Relaxed structures from a DFT study of the reaction N-Hf(NH2)2(NMe2)* + NH3 → N-Hf(NH2)3* + HNMe2 (co-reactant's ligand exchange; following N-H* + Hf(NMe2)4 → N-Hf(NMe2)3* + HNMe2 and then N-Hf(NMe2)3* + NH3 → N-Hf(NH2)(NMe2)2* + HNMe2 and then N-Hf(NH2)(NMe2)2* + NH3 → N-Hf(NH2)2(NMe2)* + HNMe2; the grafted Hf is bonded to one N, one NH and one NH2 of the surface) on β-Si3N4(0001) with 6.0 NH2 and 6.0 NH per nm²

They can include metastable forms and reference structures, such as a clean host or a free molecule. Learned potentials proposed many of the starting structures, and made any amorphous part.

A slab (H50HfN72Si45), relaxed in r2SCAN+rVV10 with the first 60 atoms held:
168
Lattice="13.1581 0 0 -6.5791 11.3953 0 0 0 27.5" pbc="T T F"
H 10.907 0.976 6
H 6.859 1.361 6
H 1.971 1.461 6
H 4.328 4.775 6
H 0.28 5.159 6
H 8.55 5.26 6
H -2.251 8.573 6
H 6.859 8.958 6
H 1.971 9.058 6
H 4.546 1.866 6.36
H -0.657 2.727 6.36
H 9.269 3.005 6.359
H -2.033 5.664 6.36
H 5.922 6.525 6.36
H 2.689 6.803 6.359
H 4.546 9.463 6.36
H -0.657 10.323 6.36
H -3.89 10.602 6.359
N 8.772 0 7.197
Si 10.487 0.212 7.197
Si 7.731 1.379 7.197
Si 1.52 2.207 7.197
N -0.203 2.392 7.197
N 4.609 2.426 7.197
N 8.752 2.779 7.197
N 2.193 3.798 7.197
Si 3.908 4.011 7.197
Si 1.152 5.177 7.197
Si 8.099 6.006 7.197
N -1.97 6.225 7.197
N 6.376 6.191 7.197
N 2.173 6.577 7.197
N -4.386 7.597 7.197
Si -2.672 7.809 7.197
Si 7.731 8.975 7.197
Si 1.52 9.804 7.197
N -0.203 9.989 7.197
N 4.609 10.023 7.197
N -4.406 10.375 7.197
N 4.386 0 8.649
N 10.985 1.02 8.649
N 1.97 1.372 8.649
N 6.783 1.406 8.649
Si 5.059 1.591 8.649
Si -1.152 2.42 8.649
Si 9.251 3.586 8.649
N -2.193 3.799 8.649
N 4.406 4.818 8.649
N 0.203 5.205 8.649
N 8.549 5.171 8.649
Si -1.52 5.389 8.649
Si 5.427 6.218 8.649
Si 2.672 7.384 8.649
N 4.386 7.597 8.649
N -2.173 8.617 8.649
N 1.97 8.969 8.649
N 6.782 9.003 8.649
Si 5.059 9.188 8.649
Si -1.152 10.017 8.649
Si -3.908 11.183 8.649
N 8.772 -0.001 10.124
Si 10.491 0.199 10.101
Si 7.74 1.389 10.1
Si 1.508 2.214 10.09
N -0.217 2.388 10.091
N 4.613 2.414 10.097
N 8.758 2.795 10.096
N 2.192 3.801 10.135
Si 3.913 4.005 10.102
Si 1.157 5.193 10.11
Si 8.085 6.009 10.101
N -1.956 6.21 10.1
N 6.361 6.193 10.092
N 2.18 6.594 10.097
N -4.386 7.599 10.128
Si -2.664 7.794 10.103
Si 7.737 8.987 10.103
Si 1.508 9.804 10.102
N -0.217 9.987 10.093
N 4.619 10.011 10.095
N -4.397 10.389 10.096
N 1.974 1.38 11.538
Si 5.076 1.581 11.549
Si -1.171 2.404 11.545
N 4.401 4.813 11.55
N 10.978 1.006 11.552
N 6.795 1.407 11.553
Si 9.246 3.609 11.555
N 0.224 5.21 11.569
N 8.539 5.184 11.554
Si -1.493 5.387 11.568
Si 5.415 6.215 11.553
Si 2.665 7.4 11.564
N -2.17 8.6 11.556
N 1.952 8.976 11.557
N 6.799 9.028 11.56
Si 5.076 9.192 11.561
Si -1.16 9.999 11.553
Si -3.905 11.194 11.554
N -2.188 11.389 11.647
N -2.191 3.799 11.654
N 4.385 7.605 11.653
N -0.154 2.389 12.916
N 4.571 2.462 12.921
N 8.737 2.739 12.936
N 6.436 6.242 12.921
N 2.164 6.532 12.947
N -0.157 10.008 12.937
N 4.57 10.066 12.943
Si 10.474 0.24 13.028
Si 7.727 1.365 13.011
Si 1.539 2.226 12.967
Si 3.928 4.045 13.031
Si 8.128 6.023 13.015
N -1.995 6.258 12.951
Si -2.669 7.826 13.026
Si 7.728 8.975 13.025
Si 1.539 9.803 13.023
N -4.412 10.352 12.953
Si 1.129 5.176 13.066
N 8.764 -0.001 13.174
N 2.213 3.798 13.21
N -4.376 7.614 13.182
H 9.499 2.68 13.613
H -0.519 3.035 13.614
H 2.906 6.501 13.646
H 6.092 6.914 13.607
H 4.159 9.432 13.628
H -3.659 10.298 13.638
H -0.541 10.622 13.648
H -2.384 5.631 13.653
H 4.711 1.933 13.771
N 10.839 1.152 14.435
N 4.395 4.93 14.416
N 8.685 5.194 14.424
N -2.237 8.738 14.436
N 6.729 8.899 14.431
N 2.099 8.985 14.433
N 6.743 1.357 14.454
N 0.31 4.967 14.536
H 5.367 5.194 14.476
N 1.828 1.517 14.553
H 8.392 4.238 14.558
H 1.799 8.037 14.605
H -1.247 8.858 14.604
H 6.048 9.63 14.577
H 1.328 0.641 14.671
H 11.749 1.469 14.74
H 2.803 1.323 14.752
H 6.405 2.263 14.755
H -0.455 5.585 14.768
H 7.214 0.914 15.233
H 10.252 0.958 15.233
H 4.056 4.492 15.278
H 8.633 5.724 15.282
H -2.697 8.405 15.274
H 7.203 8.649 15.287
H 2.127 9.533 15.28
Hf 1.186 3.571 15.885
N -0.207 2.203 16.532
H 3.711 2.399 16.497
H -0.078 1.201 16.571
N 3.14 3.23 16.578
H -0.934 2.458 17.186
H 0.603 5.862 17.259
H 3.495 3.77 17.356
N 0.836 4.89 17.401
H 0.915 4.714 18.393

A slab (H50HfN72Si45), relaxed in r2SCAN+rVV10 with the first 60 atoms held:
168
Lattice="13.1581 0 0 -6.5791 11.3953 0 0 0 27.5" pbc="T T F"
H 10.907 0.976 6
H 6.859 1.361 6
H 1.971 1.461 6
H 4.328 4.775 6
H 0.28 5.159 6
H 8.55 5.26 6
H -2.251 8.573 6
H 6.859 8.958 6
H 1.971 9.058 6
H 4.546 1.866 6.36
H -0.657 2.727 6.36
H 9.268 3.005 6.359
H -2.033 5.664 6.36
H 5.922 6.525 6.36
H 2.69 6.803 6.359
H 4.546 9.463 6.36
H -0.657 10.323 6.36
H -3.89 10.602 6.359
N 8.772 0 7.197
Si 10.487 0.212 7.197
Si 7.731 1.378 7.197
Si 1.52 2.207 7.197
N -0.203 2.392 7.197
N 4.609 2.426 7.197
N 8.752 2.779 7.197
N 2.193 3.798 7.197
Si 3.908 4.011 7.197
Si 1.152 5.177 7.197
Si 8.099 6.006 7.197
N -1.97 6.225 7.197
N 6.376 6.19 7.197
N 2.173 6.577 7.197
N -4.386 7.597 7.197
Si -2.672 7.809 7.197
Si 7.731 8.975 7.197
Si 1.52 9.804 7.197
N -0.203 9.989 7.197
N 4.609 10.023 7.197
N -4.406 10.375 7.197
N 4.386 0 8.649
N 10.985 1.02 8.649
N 1.97 1.372 8.649
N 6.782 1.406 8.649
Si 5.059 1.591 8.649
Si -1.152 2.42 8.649
Si 9.251 3.586 8.649
N -2.193 3.798 8.649
N 4.406 4.818 8.649
N 0.203 5.205 8.649
N 8.549 5.171 8.649
Si -1.52 5.39 8.649
Si 5.427 6.218 8.649
Si 2.672 7.384 8.649
N 4.386 7.597 8.649
N -2.173 8.617 8.649
N 1.97 8.969 8.649
N 6.782 9.003 8.649
Si 5.059 9.188 8.649
Si -1.152 10.017 8.649
Si -3.908 11.183 8.649
N 8.772 -0.001 10.124
Si 10.491 0.199 10.101
Si 7.74 1.389 10.1
Si 1.508 2.214 10.09
N -0.217 2.388 10.092
N 4.612 2.414 10.098
N 8.757 2.795 10.096
N 2.192 3.801 10.134
Si 3.912 4.005 10.102
Si 1.157 5.193 10.111
Si 8.085 6.009 10.101
N -1.957 6.21 10.101
N 6.361 6.193 10.092
N 2.18 6.593 10.098
N -4.386 7.599 10.129
Si -2.664 7.795 10.103
Si 7.737 8.988 10.103
Si 1.507 9.804 10.102
N -0.218 9.987 10.094
N 4.619 10.011 10.095
N -4.398 10.389 10.096
N 1.973 1.381 11.539
Si 5.076 1.581 11.549
Si -1.172 2.404 11.545
N 4.402 4.813 11.549
N 10.978 1.006 11.552
N 6.795 1.406 11.553
Si 9.246 3.609 11.555
N 0.224 5.21 11.57
N 8.539 5.184 11.554
Si -1.493 5.387 11.568
Si 5.416 6.215 11.553
Si 2.664 7.4 11.564
N -2.17 8.6 11.557
N 1.952 8.976 11.557
N 6.798 9.028 11.561
Si 5.076 9.192 11.562
Si -1.16 9.999 11.553
Si -3.905 11.195 11.555
N -2.188 11.389 11.647
N -2.192 3.799 11.655
N 4.385 7.605 11.654
N -0.155 2.389 12.917
N 4.573 2.463 12.922
N 8.737 2.739 12.936
N 6.436 6.242 12.922
N 2.163 6.533 12.949
N -0.157 10.008 12.937
N 4.569 10.066 12.943
Si 10.474 0.24 13.027
Si 7.727 1.366 13.01
Si 1.538 2.228 12.967
Si 3.927 4.045 13.03
Si 8.127 6.023 13.016
N -1.994 6.258 12.952
Si -2.669 7.826 13.026
Si 7.728 8.975 13.026
Si 1.538 9.803 13.023
N -4.412 10.353 12.954
Si 1.131 5.174 13.066
N 8.763 -0.001 13.174
N 2.214 3.798 13.201
N -4.376 7.614 13.182
H 9.498 2.681 13.613
H -0.523 3.036 13.613
H 2.908 6.499 13.645
H 6.091 6.912 13.608
H 4.157 9.432 13.628
H -3.66 10.299 13.639
H -0.542 10.622 13.649
H -2.384 5.631 13.654
H 4.711 1.933 13.771
N 10.838 1.151 14.435
N 4.391 4.932 14.415
N 8.685 5.194 14.424
N -2.236 8.736 14.438
N 6.729 8.899 14.431
N 2.099 8.985 14.433
N 6.743 1.357 14.455
N 0.313 4.965 14.538
H 5.363 5.192 14.483
N 1.821 1.523 14.557
H 8.392 4.238 14.559
H 1.801 8.036 14.603
H -1.247 8.853 14.607
H 6.047 9.63 14.575
H 1.319 0.647 14.671
H 11.75 1.461 14.742
H 2.796 1.325 14.759
H 6.406 2.264 14.754
H -0.452 5.585 14.771
H 7.216 0.915 15.233
H 10.252 0.954 15.232
H 4.036 4.512 15.279
H 8.635 5.724 15.282
H -2.697 8.4 15.274
H 7.202 8.651 15.288
H 2.124 9.532 15.281
Hf 1.154 3.566 15.902
N -0.22 2.179 16.546
H 3.713 2.455 16.467
H -0.082 1.178 16.59
N 3.117 3.264 16.58
H -0.97 2.428 17.176
H 0.586 5.848 17.298
H 3.449 3.776 17.387
N 0.742 4.858 17.425
H 0.749 4.655 18.416

A slab (H50HfN72Si45), relaxed in r2SCAN+rVV10 with the first 60 atoms held:
168
Lattice="13.1581 0 0 -6.5791 11.3953 0 0 0 27.5" pbc="T T F"
H 10.907 0.976 6
H 6.859 1.361 6
H 1.971 1.461 6
H 4.328 4.775 6
H 0.28 5.159 6
H 8.55 5.26 6
H -2.251 8.573 6
H 6.859 8.958 6
H 1.971 9.058 6
H 4.546 1.866 6.36
H -0.657 2.727 6.36
H 9.269 3.005 6.359
H -2.033 5.664 6.36
H 5.922 6.525 6.36
H 2.689 6.803 6.359
H 4.546 9.463 6.36
H -0.657 10.323 6.36
H -3.89 10.602 6.359
N 8.772 0 7.197
Si 10.487 0.212 7.197
Si 7.731 1.379 7.197
Si 1.52 2.207 7.197
N -0.203 2.392 7.197
N 4.609 2.426 7.197
N 8.752 2.779 7.197
N 2.193 3.798 7.197
Si 3.908 4.011 7.197
Si 1.152 5.177 7.197
Si 8.099 6.006 7.197
N -1.97 6.225 7.197
N 6.376 6.191 7.197
N 2.173 6.577 7.197
N -4.386 7.597 7.197
Si -2.672 7.809 7.197
Si 7.731 8.975 7.197
Si 1.52 9.804 7.197
N -0.203 9.989 7.197
N 4.609 10.023 7.197
N -4.406 10.375 7.197
N 4.386 0 8.649
N 10.985 1.02 8.649
N 1.97 1.372 8.649
N 6.783 1.406 8.649
Si 5.059 1.591 8.649
Si -1.152 2.42 8.649
Si 9.251 3.586 8.649
N -2.193 3.799 8.649
N 4.406 4.818 8.649
N 0.203 5.205 8.649
N 8.549 5.171 8.649
Si -1.52 5.389 8.649
Si 5.427 6.218 8.649
Si 2.672 7.384 8.649
N 4.386 7.597 8.649
N -2.173 8.617 8.649
N 1.97 8.969 8.649
N 6.782 9.003 8.649
Si 5.059 9.188 8.649
Si -1.152 10.017 8.649
Si -3.908 11.183 8.649
N 8.771 -0.001 10.132
Si 10.492 0.199 10.101
Si 7.737 1.39 10.102
Si 1.507 2.211 10.1
N -0.219 2.39 10.095
N 4.617 2.412 10.095
N 8.758 2.792 10.095
N 2.193 3.8 10.126
Si 3.914 3.999 10.103
Si 1.159 5.191 10.101
Si 8.085 6.007 10.102
N -1.964 6.211 10.09
N 6.361 6.19 10.095
N 2.182 6.592 10.093
N -4.385 7.597 10.133
Si -2.663 7.798 10.105
Si 7.739 8.985 10.102
Si 1.504 9.803 10.103
N -0.221 9.988 10.097
N 4.619 10.01 10.095
N -4.398 10.388 10.095
Si -1.504 5.381 11.544
N 10.988 1.001 11.557
N 1.954 1.381 11.554
N 6.796 1.419 11.558
Si 5.075 1.591 11.559
Si -1.165 2.406 11.553
Si 9.244 3.603 11.556
N 10.964 3.795 11.646
N 4.411 4.798 11.556
N 0.215 5.222 11.551
N 8.53 5.176 11.558
Si 5.416 6.201 11.558
Si 2.671 7.399 11.554
N 4.39 7.596 11.646
N -2.163 8.594 11.566
N 1.951 8.972 11.558
N 6.797 9.016 11.558
Si 5.077 9.181 11.556
Si -1.165 10.005 11.56
Si -3.914 11.204 11.552
N 4.384 0.002 11.655
N -0.158 2.414 12.936
N 4.567 2.459 12.941
N 8.754 2.724 12.939
N -2.044 6.236 12.923
N 6.421 6.204 12.941
N 2.185 6.52 12.93
N -0.158 10.03 12.944
N 4.563 10.045 12.939
N -4.42 10.329 12.933
Si 10.477 0.222 13.017
Si 7.726 1.362 13.019
Si 1.539 2.215 13.017
Si 3.897 4.032 13.029
Si 1.149 5.165 13.02
Si 8.113 6.007 13.024
Si -2.684 7.818 13.035
Si 7.719 8.958 13.024
Si 1.538 9.802 13.023
N 2.191 3.8 13.168
N 8.769 7.6 13.19
N 2.194 11.394 13.187
H 4.165 1.828 13.633
H 9.501 2.698 13.631
H -0.517 3.059 13.636
H -2.515 5.605 13.574
H 2.934 6.484 13.619
H 6.06 6.851 13.64
H 4.146 9.411 13.62
H -0.467 10.752 13.596
H -3.712 10.391 13.656
H -0.653 5.83 14.195
N 10.942 1.104 14.442
N 6.722 1.29 14.427
N 2.082 1.388 14.441
N 4.303 4.92 14.444
N 0.146 5.213 14.413
N 8.696 5.181 14.424
N 6.729 8.896 14.435
N 2.092 8.964 14.43
N -2.166 8.561 14.497
H -1.292 9.066 14.511
H 1.67 0.483 14.62
H 11.94 1.223 14.563
H 6.064 2.044 14.565
H 8.373 4.242 14.605
H 1.758 8.018 14.558
H 6.055 9.629 14.593
H 5.269 5.097 14.669
H -2.84 8.914 15.155
H 10.533 0.709 15.28
H 7.221 1.077 15.28
H 2.025 1.971 15.267
H 3.734 4.72 15.259
H 8.754 5.732 15.268
H 7.19 8.608 15.286
H 1.996 9.493 15.287
H -1.5 2.824 16.093
Hf 0.222 4.929 16.395
H -0.91 7.348 16.571
N -0.899 3.269 16.778
N 2.115 4.562 17.097
N -0.479 6.665 17.188
H 2.493 3.659 17.352
H 2.735 5.273 17.462
H -1.16 2.922 17.692
H -0.705 6.908 18.142
